Relaxed structures: LaPtSbO6

Biaxial strain was applied to LaPtSbO6 in the (10-10) plane. Positive strain is tensile. Indices refer to the conventional cell of the ordered crystal (P312). The atoms and the rest of the lattice relaxed, so that the only stress is the imposed one.

LaPtSbO6 (P312), relaxed in PBEsol (Quantum ESPRESSO):
{"group": "P312", "cell": {"a": 5.276, "c": 5.157}, "sites": [["La", "1c", "1/3", "2/3", 0], ["O", "6l", 0.3349, 0.0304, 0.2876], ["Pt", "1f", "2/3", "1/3", 0.5], ["Sb", "1b", 0, 0, 0.5]]}

LaPtSbO6 (P312), -0.8% biaxial strain in the (10-10) plane, relaxed in HSE06 (VASP):
{"group": "C2", "cell": {"a": 5.218, "b": 9.18, "c": 5.159, "beta": 90.0}, "sites": [["La", "2a", 0, 0.9996, 0], ["O", "4c", 0.1343, 0.5013, 0.7106], ["O", "4c", 0.179, 0.8169, 0.7109], ["O", "4c", 0.1812, 0.1818, 0.7094], ["Pt", "2b", 0, 0.334, 0.5], ["Sb", "2b", 0, 0.6663, 0.5]]}

LaPtSbO6 (P312), -0.8% biaxial strain in the (10-10) plane, relaxed in PBEsol (Quantum ESPRESSO):
{"group": "C2", "cell": {"a": 5.234, "b": 9.213, "c": 5.116, "beta": 90.0}, "sites": [["La", "2a", 0, 0.9996, 0], ["O", "4c", 0.1351, 0.4995, 0.7139], ["O", "4c", 0.1779, 0.1822, 0.7125], ["O", "4c", 0.1809, 0.8183, 0.7141], ["Pt", "2b", 0, 0.3341, 0.5], ["Sb", "2b", 0, 0.6663, 0.5]]}

LaPtSbO6 (P312), -0.8% biaxial strain in the (10-10) plane, relaxed in r2SCAN (VASP):
{"group": "C2", "cell": {"a": 5.236, "b": 9.216, "c": 5.164, "beta": 90.0}, "sites": [["La", "2a", 0, 0.9998, 0], ["O", "4c", 0.134, 0.5019, 0.7124], ["O", "4c", 0.1779, 0.8165, 0.7127], ["O", "4c", 0.182, 0.1815, 0.7109], ["Pt", "2b", 0, 0.334, 0.5], ["Sb", "2b", 0, 0.6663, 0.5]]}

LaPtSbO6 (P312), -1.6% biaxial strain in the (10-10) plane, relaxed in HSE06 (VASP):
{"group": "C2", "cell": {"a": 5.176, "b": 9.25, "c": 5.118, "beta": 90.0}, "sites": [["La", "2a", 0, 0.9991, 0], ["O", "4c", 0.1325, 0.5015, 0.7121], ["O", "4c", 0.1773, 0.8164, 0.7127], ["O", "4c", 0.1788, 0.1822, 0.7096], ["Pt", "2b", 0, 0.3347, 0.5], ["Sb", "2b", 0, 0.666, 0.5]]}

LaPtSbO6 (P312), -1.6% biaxial strain in the (10-10) plane, relaxed in PBEsol (Quantum ESPRESSO):
{"group": "C2", "cell": {"a": 5.192, "b": 9.287, "c": 5.075, "beta": 90.0}, "sites": [["La", "2a", 0, 0.9992, 0], ["O", "4c", 0.1329, 0.4997, 0.7154], ["O", "4c", 0.1754, 0.1825, 0.7127], ["O", "4c", 0.1792, 0.8178, 0.7159], ["Pt", "2b", 0, 0.3347, 0.5], ["Sb", "2b", 0, 0.666, 0.5]]}

LaPtSbO6 (P312), -1.6% biaxial strain in the (10-10) plane, relaxed in r2SCAN (VASP):
{"group": "C2", "cell": {"a": 5.194, "b": 9.29, "c": 5.123, "beta": 90.0}, "sites": [["La", "2a", 0, 0.9991, 0], ["O", "4c", 0.1319, 0.5023, 0.714], ["O", "4c", 0.1762, 0.816, 0.7144], ["O", "4c", 0.1794, 0.1818, 0.711], ["Pt", "2b", 0, 0.3348, 0.5], ["Sb", "2b", 0, 0.666, 0.5]]}

LaPtSbO6 (P312), -2.4% biaxial strain in the (10-10) plane, relaxed in HSE06 (VASP):
{"group": "C2", "cell": {"a": 5.134, "b": 9.322, "c": 5.076, "beta": 90.0}, "sites": [["La", "2a", 0, 0.9986, 0], ["O", "4c", 0.1304, 0.5018, 0.7136], ["O", "4c", 0.1757, 0.8159, 0.7144], ["O", "4c", 0.1763, 0.1825, 0.7099], ["Pt", "2b", 0, 0.3353, 0.5], ["Sb", "2b", 0, 0.6657, 0.5]]}

LaPtSbO6 (P312), -2.4% biaxial strain in the (10-10) plane, relaxed in PBEsol (Quantum ESPRESSO):
{"group": "C2", "cell": {"a": 5.15, "b": 9.362, "c": 5.033, "beta": 90.0}, "sites": [["La", "2a", 0, 0.9988, 0], ["O", "4c", 0.1305, 0.5, 0.7171], ["O", "4c", 0.1729, 0.1828, 0.7129], ["O", "4c", 0.1774, 0.8172, 0.7177], ["Pt", "2b", 0, 0.3354, 0.5], ["Sb", "2b", 0, 0.6657, 0.5]]}

LaPtSbO6 (P312), -2.4% biaxial strain in the (10-10) plane, relaxed in r2SCAN (VASP):
{"group": "C2", "cell": {"a": 5.152, "b": 9.364, "c": 5.081, "beta": 90.0}, "sites": [["La", "2a", 0, 0.9987, 0], ["O", "4c", 0.1295, 0.5026, 0.7157], ["O", "4c", 0.1745, 0.8154, 0.7163], ["O", "4c", 0.1767, 0.1821, 0.7111], ["Pt", "2b", 0, 0.3355, 0.5], ["Sb", "2b", 0, 0.6657, 0.5]]}

LaPtSbO6 (P312), -2.4% biaxial strain in the (10-10) plane, other dimensions held, relaxed in HSE06 (VASP):
{"group": "C2", "cell": {"a": 5.134, "b": 9.111, "c": 5.076, "beta": 90.0}, "sites": [["La", "2a", 0, 0.9995, 0], ["O", "4c", 0.1325, 0.5014, 0.715], ["O", "4c", 0.1781, 0.8165, 0.7152], ["O", "4c", 0.1796, 0.1821, 0.7127], ["Pt", "2b", 0, 0.3345, 0.5], ["Sb", "2b", 0, 0.6661, 0.5]]}

LaPtSbO6 (P312), -2.4% biaxial strain in the (10-10) plane, other dimensions held, relaxed in PBEsol (Quantum ESPRESSO):
{"group": "C2", "cell": {"a": 5.15, "b": 9.139, "c": 5.033, "beta": 90.0}, "sites": [["La", "2a", 0, 0.9996, 0], ["O", "4c", 0.1326, 0.4998, 0.7185], ["O", "4c", 0.1767, 0.1825, 0.7159], ["O", "4c", 0.18, 0.8176, 0.7185], ["Pt", "2b", 0, 0.3345, 0.5], ["Sb", "2b", 0, 0.6661, 0.5]]}

LaPtSbO6 (P312), -2.4% biaxial strain in the (10-10) plane, other dimensions held, relaxed in r2SCAN (VASP):
{"group": "C2", "cell": {"a": 5.152, "b": 9.143, "c": 5.081, "beta": 90.0}, "sites": [["La", "2a", 0, 0.9995, 0], ["O", "4c", 0.1318, 0.5022, 0.7169], ["O", "4c", 0.1772, 0.816, 0.717], ["O", "4c", 0.1805, 0.1818, 0.7142], ["Pt", "2b", 0, 0.3345, 0.5], ["Sb", "2b", 0, 0.6662, 0.5]]}
